Relaxed structures: Pmmn Ag3Sn(100) on R-3m Sr2NI(11-20)

5 cells of Ag3Sn(100) on 3 of Sr2NI(11-20), with [01-1] along [1-10-1]; the film is strained by +4.5% and −1.3% in the plane and −1.4% along its normal. The learned potential PET-MAD placed the film on the substrate, for up to three pairs of terminations. DFT then relaxed up to 6 Å on each side of the interface, with the rest of the substrate held and the rest of the film rigid, and the same atoms of each slab alone.

The interface (75 Ag, 27 I, 27 N, 25 Sn and 54 Sr atoms), relaxed in r2SCAN+rVV10:
208
Lattice="2.311 7.7118 0 -18.4878 7.7118 0 0 0 43.2" pbc="T T F"
I -2.312 3.849 7.039
I -13.867 11.561 7.039
I -6.934 11.561 7.039
Sr -13.547 6.509 7.568
Sr -6.614 6.509 7.568
Sr 0.319 6.509 7.568
Sr -16.496 8.913 7.569
Sr -9.563 8.913 7.569
Sr -2.631 8.913 7.569
N -0.007 0.003 8.03
N -11.562 7.715 8.03
N -4.629 7.715 8.03
I -5.781 3.855 9.392
I 1.152 3.855 9.392
N -15.027 7.716 9.363
N -8.094 7.717 9.363
N -1.161 7.716 9.363
I -10.403 11.567 9.392
Sr -1.23 1.419 9.528
Sr -10.332 6.296 9.529
Sr -3.399 6.296 9.529
Sr -12.785 9.131 9.528
Sr -5.852 9.131 9.528
Sr -14.954 14.008 9.529
I -2.313 3.854 11.524
Sr -13.813 6.424 11.502
Sr -6.88 6.424 11.502
Sr 0.053 6.424 11.502
Sr -16.233 9.002 11.502
Sr -9.3 9.002 11.502
Sr -2.367 9.002 11.502
I -13.868 11.566 11.524
I -6.935 11.566 11.524
N -11.556 7.711 11.634
N -4.623 7.711 11.634
N 2.31 7.711 11.634
Sr -1.156 1.315 13.507
I -5.777 3.856 13.507
I 1.155 3.856 13.507
Sr -10.399 6.397 13.507
Sr -3.467 6.397 13.507
N -15.021 7.712 13.507
N -8.088 7.712 13.507
N -1.156 7.712 13.507
Sr -12.71 9.026 13.507
Sr -5.777 9.026 13.507
I -10.399 11.568 13.507
Sr -15.021 14.109 13.507
N 0 0 15.509
I -9.244 3.856 15.509
I -2.311 3.856 15.509
Sr -13.866 6.397 15.509
Sr -6.933 6.397 15.509
Sr 0 6.397 15.509
N -11.555 7.712 15.509
N -4.622 7.712 15.509
Sr -16.177 9.026 15.509
Sr -9.244 9.026 15.509
Sr -2.311 9.026 15.509
I -13.866 11.568 15.509
Sr -1.156 1.315 17.51
I -5.777 3.856 17.51
I 1.155 3.856 17.51
Sr -10.399 6.397 17.51
Sr -3.467 6.397 17.51
N -15.021 7.712 17.51
N -8.088 7.712 17.51
N -1.156 7.712 17.51
Sr -12.71 9.026 17.51
Sr -5.777 9.026 17.51
I -10.399 11.568 17.51
Sr -15.021 14.109 17.51
N -11.561 7.719 19.369
I -2.295 3.84 19.486
Sr -13.811 6.429 19.528
Sr -6.932 6.406 19.484
Sr 0.031 6.396 19.504
N -4.591 7.708 19.504
N 2.292 7.703 19.512
Sr -16.196 9.014 19.501
Sr -9.294 9.014 19.531
Sr -2.325 9.016 19.488
I -6.94 11.521 19.46
I -13.876 11.608 19.483
Sr -10.367 6.338 21.415
Sr -12.773 9.131 21.425
Sr -1.143 1.273 21.547
I -5.804 3.853 21.517
Sr -3.458 6.382 21.509
N -8.041 7.622 21.541
Sr -5.877 9.039 21.536
Sr -14.871 14.032 21.539
N -1.143 7.705 21.639
N -15.074 7.818 21.567
I -17.307 11.567 21.586
I -10.454 11.607 21.634
N -11.551 7.754 22.918
I -2.348 3.846 23.345
N -4.629 7.717 23.322
N -16.12 15.274 23.322
Sr -6.967 6.303 23.404
Sr -16.183 9.108 23.439
Sr -2.376 9.119 23.415
I -6.975 11.478 23.425
Sr 0.011 6.307 23.493
Sr -13.454 6.539 23.643
Sr -9.636 8.983 23.592
I -13.849 11.652 23.761
Sn -15.725 14.724 25.305
Sn -4.632 7.72 25.434
Ag -15.384 7.672 26.424
Sn -12.402 9.093 26.367
Ag -6.979 3.02 26.499
Sn -1.779 3.358 26.526
Ag -4.524 4.774 26.483
Ag 0.955 5.022 26.491
Ag -2.055 6.436 26.476
Ag 0.409 8.028 26.544
Ag -7.191 9.256 26.506
Ag -15.042 10.682 26.544
Ag -12.42 12.346 26.534
Sn -9.612 4.741 26.569
Ag -12.202 6.131 26.65
Ag -7.053 6.397 26.59
Ag -9.683 7.711 26.608
Ag -2.173 9.389 26.583
Ag -17.734 9.565 26.582
Ag -9.918 10.866 26.567
Sn -6.205 4.752 28.841
Sn -14.184 6.373 28.8
Sn -16.824 11.105 28.835
Ag -14.305 12.495 28.814
Ag -0.9 1.708 28.941
Ag -3.536 3.302 28.873
Ag -1.008 4.876 28.88
Ag -3.687 6.298 28.904
Ag 1.54 6.471 28.887
Ag -11.529 7.803 28.913
Ag -6.303 7.885 28.932
Sn -1.199 7.891 28.923
Ag -16.798 7.964 28.912
Ag -14.17 9.363 28.85
Sn -8.978 9.381 28.903
Ag -3.82 9.395 28.929
Ag -6.389 10.846 28.87
Ag -11.731 10.899 28.887
Ag -8.888 6.295 28.979
Ag -9.12 12.441 28.971
Ag -7.027 3.199 31.274
Sn -1.832 3.224 31.273
Ag -4.494 4.747 31.273
Sn -9.689 4.766 31.273
Ag 0.685 4.812 31.274
Ag -12.352 6.289 31.273
Ag -1.943 6.283 31.274
Ag -7.172 6.354 31.274
Ag -9.801 7.826 31.274
Ag 0.59 7.832 31.273
Ag -15.029 7.897 31.274
Sn -4.605 7.851 31.273
Ag -17.658 9.368 31.274
Sn -12.463 9.394 31.273
Ag -7.267 9.374 31.273
Ag -2.088 9.439 31.274
Ag -15.125 10.916 31.273
Ag -9.945 10.981 31.274
Ag -12.574 12.453 31.274
Sn -15.236 14.021 31.273
Ag -0.943 1.714 33.627
Ag -3.549 3.266 33.635
Ag -11.406 4.808 33.635
Sn -6.252 4.785 33.627
Ag -1.075 4.768 33.634
Sn -14.109 6.327 33.627
Ag -8.932 6.31 33.634
Ag -3.716 6.341 33.627
Ag 1.535 6.35 33.635
Ag -16.79 7.853 33.634
Ag -11.573 7.883 33.627
Ag -6.322 7.893 33.635
Sn -1.167 7.869 33.627
Ag -14.18 9.435 33.635
Sn -9.025 9.412 33.627
Ag -3.848 9.395 33.634
Ag -11.706 10.938 33.634
Sn -16.882 10.954 33.627
Ag -6.489 10.968 33.627
Ag -14.346 12.51 33.627
Ag -7.049 3.192 35.926
Ag -4.468 4.756 35.924
Ag -12.325 6.299 35.924
Ag -1.965 6.276 35.926
Ag -9.822 7.819 35.926
Ag 0.616 7.841 35.924
Ag -17.68 9.361 35.926
Ag -7.241 9.383 35.924
Ag -15.098 10.926 35.924
Ag -12.596 12.446 35.926
Ag 0.674 4.824 35.954
Ag -7.184 6.366 35.954
Ag -15.041 7.908 35.954
Ag -2.099 9.451 35.954
Ag -9.957 10.993 35.954
Sn -1.847 3.246 36.185
Sn -9.705 4.788 36.185
Sn -4.62 7.873 36.185
Sn -12.478 9.415 36.185
Sn -15.251 14.043 36.185

The strained slab of Pmmn Ag3Sn(100) alone (75 Ag and 25 Sn atoms), relaxed in r2SCAN+rVV10:
100
Lattice="2.311 7.7118 0 -18.4878 7.7118 0 0 0 23.04" pbc="T T F"
Sn -1.825 3.238 6.657
Sn -9.684 4.78 6.657
Sn -4.599 7.864 6.657
Sn -12.456 9.408 6.656
Sn -15.229 14.034 6.657
Ag -7.026 3.205 6.829
Ag -4.457 4.77 6.821
Ag 0.685 4.844 6.803
Ag -12.315 6.314 6.821
Ag -1.943 6.291 6.828
Ag -7.171 6.384 6.805
Ag -9.799 7.832 6.829
Ag -15.029 7.927 6.804
Ag 0.627 7.856 6.821
Ag -17.657 9.375 6.828
Ag -7.231 9.398 6.822
Ag -2.087 9.469 6.804
Ag -15.087 10.94 6.821
Ag -9.945 11.013 6.804
Ag -12.573 12.462 6.828
Ag -3.544 3.284 9.144
Ag -11.402 4.828 9.143
Sn -6.222 4.803 9.129
Ag -1.064 4.787 9.143
Sn -14.079 6.346 9.128
Ag -8.922 6.33 9.144
Ag 1.54 6.369 9.144
Ag -16.779 7.872 9.144
Ag -6.317 7.912 9.144
Sn -1.137 7.887 9.128
Sn -8.995 9.431 9.128
Ag -3.837 9.414 9.144
Ag -14.175 9.453 9.143
Sn -16.852 10.973 9.128
Ag -11.695 10.957 9.143
Ag -0.917 1.72 9.169
Ag -3.69 6.347 9.169
Ag -11.547 7.889 9.169
Ag -6.464 10.975 9.169
Ag -14.32 12.516 9.169
Ag -7.017 3.208 11.519
Sn -1.822 3.234 11.519
Sn -9.679 4.776 11.519
Ag -4.484 4.756 11.519
Ag 0.696 4.822 11.519
Ag -12.341 6.299 11.519
Ag -1.933 6.293 11.519
Ag -7.162 6.364 11.519
Ag -9.79 7.835 11.519
Ag 0.6 7.841 11.519
Ag -15.019 7.906 11.519
Sn -4.595 7.861 11.519
Ag -17.648 9.378 11.519
Sn -12.452 9.403 11.519
Ag -7.257 9.384 11.519
Ag -2.078 9.449 11.519
Ag -15.114 10.926 11.519
Ag -9.935 10.991 11.519
Ag -12.563 12.462 11.519
Sn -15.225 14.03 11.519
Ag -0.932 1.723 13.872
Ag -3.539 3.275 13.881
Ag -11.396 4.818 13.881
Sn -6.241 4.794 13.873
Ag -1.065 4.778 13.88
Sn -14.098 6.337 13.873
Ag -8.922 6.32 13.88
Ag -3.705 6.35 13.872
Ag 1.545 6.36 13.881
Ag -16.779 7.862 13.88
Ag -11.563 7.893 13.872
Ag -6.312 7.902 13.881
Sn -1.157 7.879 13.873
Ag -14.169 9.445 13.881
Sn -9.014 9.421 13.873
Ag -3.838 9.405 13.88
Ag -11.695 10.947 13.88
Sn -16.872 10.964 13.873
Ag -6.479 10.977 13.872
Ag -14.336 12.52 13.872
Ag -7.039 3.201 16.171
Ag -4.457 4.766 16.169
Ag 0.684 4.833 16.2
Ag -12.315 6.308 16.169
Ag -1.955 6.286 16.171
Ag -7.173 6.375 16.2
Ag -9.812 7.828 16.171
Ag -15.03 7.918 16.2
Ag 0.627 7.851 16.169
Ag -17.669 9.371 16.171
Ag -7.23 9.393 16.169
Ag -2.089 9.46 16.2
Ag -15.088 10.935 16.169
Ag -9.946 11.003 16.2
Ag -12.585 12.455 16.171
Sn -1.837 3.256 16.43
Sn -9.694 4.798 16.43
Sn -4.61 7.883 16.43
Sn -12.467 9.425 16.43
Sn -15.241 14.052 16.43
